Relaxed structures: F-43m AlSb(110) on Fm-3m SrS(100)

2 cells of AlSb(110) on 3 of SrS(100), with [1-10] along [011]; the film is strained by +3.6% and −2.3% in the plane and −0.9% along its normal. The learned potential PET-MAD placed the film on the substrate, for up to three pairs of terminations. DFT then relaxed up to 6 Å on each side of the interface, with the rest of the substrate held and the rest of the film rigid, and the same atoms of each slab alone.

The interface (22 Al, 18 S, 22 Sb and 18 Sr atoms), relaxed in r2SCAN+rVV10:
80
Lattice="4.2603 0 0 0 12.7808 0 0 0 53.76" pbc="T T F"
S 0.004 0.003 6.936
S 0.004 4.264 6.936
S 0.004 8.524 6.936
Sr 2.134 2.133 6.982
Sr 2.134 6.393 6.982
Sr 2.134 10.653 6.982
Sr 0.005 0.004 9.924
S 2.133 2.134 9.939
Sr 0.005 4.264 9.924
S 2.133 6.395 9.939
Sr 0.005 8.524 9.924
S 2.133 10.655 9.939
S 0 0 12.946
Sr 2.13 2.13 12.946
S 0 4.26 12.946
Sr 2.13 6.39 12.946
S 0 8.521 12.946
Sr 2.13 10.651 12.946
Sr 0 0 15.958
S 2.13 2.13 15.958
Sr 0 4.26 15.958
S 2.13 6.39 15.958
Sr 0 8.521 15.958
S 2.13 10.651 15.958
Sr 2.131 2.13 18.933
S 0.001 4.266 18.911
Sr 2.131 6.374 18.95
S 0 8.578 18.995
Sr 2.131 10.674 18.976
S 0.001 12.732 19.042
S 2.132 2.174 21.783
Sr 0.001 4.255 21.912
S 2.131 6.351 21.873
Sr 0.001 8.374 21.976
Sr 0.002 0.209 22.137
S 2.133 10.781 22.519
Al 2.135 10.219 24.82
Sb 0.002 2.401 24.957
Sb 0.004 8.71 25.121
Al 2.132 3.713 25.714
Sb 2.135 12.025 26.964
Al 0.005 0.841 27.167
Sb 2.134 5.746 27.334
Al 0.004 7.339 27.308
Sb 0.005 2.433 29.342
Al 2.134 10.547 29.265
Al 2.135 4.044 29.41
Sb 0.004 8.935 29.418
Al 0.005 0.895 31.518
Sb 2.132 5.675 31.518
Al 0.005 7.285 31.518
Sb 2.132 12.066 31.518
Sb 0.002 2.48 33.678
Al 2.135 4.09 33.678
Sb 0.002 8.871 33.678
Al 2.135 10.481 33.678
Al 0.005 0.895 35.837
Sb 2.132 5.675 35.838
Al 0.005 7.285 35.837
Sb 2.132 12.066 35.838
Sb 0.002 2.48 37.997
Al 2.135 4.09 37.997
Sb 0.002 8.871 37.997
Al 2.135 10.481 37.997
Al 0.005 0.895 40.157
Sb 2.132 5.675 40.157
Al 0.005 7.285 40.157
Sb 2.132 12.066 40.157
Sb 0.008 2.458 42.33
Al 2.138 4.076 42.3
Sb 0.008 8.849 42.33
Al 2.138 10.467 42.3
Sb 2.138 5.705 44.44
Sb 2.138 12.095 44.44
Al 0.01 0.929 44.559
Al 0.01 7.319 44.559
Al 2.133 3.616 46.046
Al 2.133 10.006 46.046
Sb 0.003 2.315 46.852
Sb 0.003 8.705 46.852

The strained slab of F-43m AlSb(110) alone (22 Al and 22 Sb atoms), relaxed in r2SCAN+rVV10:
44
Lattice="4.2603 0 0 0 12.7808 0 0 0 35.84" pbc="T T F"
Sb 4.259 2.312 6.908
Sb 0 8.702 6.907
Al 2.131 3.615 7.713
Al 2.131 10.005 7.712
Al 0.007 0.93 9.202
Al 0.008 7.321 9.201
Sb 2.137 5.707 9.318
Sb 2.136 12.097 9.317
Sb 0.005 2.467 11.427
Sb 0.004 8.854 11.427
Al 2.136 4.081 11.458
Al 2.135 10.47 11.458
Al 0.003 0.9 13.599
Sb 2.131 5.68 13.599
Al 0.003 7.29 13.599
Sb 2.131 12.071 13.599
Sb 0.001 2.485 15.759
Al 2.133 4.095 15.758
Sb 0.001 8.876 15.759
Al 2.133 10.485 15.758
Al 0.003 0.9 17.918
Sb 2.131 5.68 17.918
Al 0.003 7.29 17.918
Sb 2.131 12.071 17.918
Sb 0.001 2.485 20.078
Al 2.133 4.095 20.078
Sb 0.001 8.876 20.078
Al 2.133 10.485 20.078
Al 0.003 0.9 22.237
Sb 2.131 5.68 22.238
Al 0.003 7.29 22.237
Sb 2.131 12.071 22.238
Sb 0.006 2.463 24.411
Al 2.136 4.081 24.38
Sb 0.006 8.854 24.411
Al 2.136 10.472 24.38
Sb 2.136 5.709 26.521
Sb 2.136 12.1 26.521
Al 0.008 0.934 26.64
Al 0.008 7.324 26.64
Al 2.131 3.62 28.127
Al 2.131 10.011 28.127
Sb 0.001 2.32 28.933
Sb 0.001 8.71 28.933
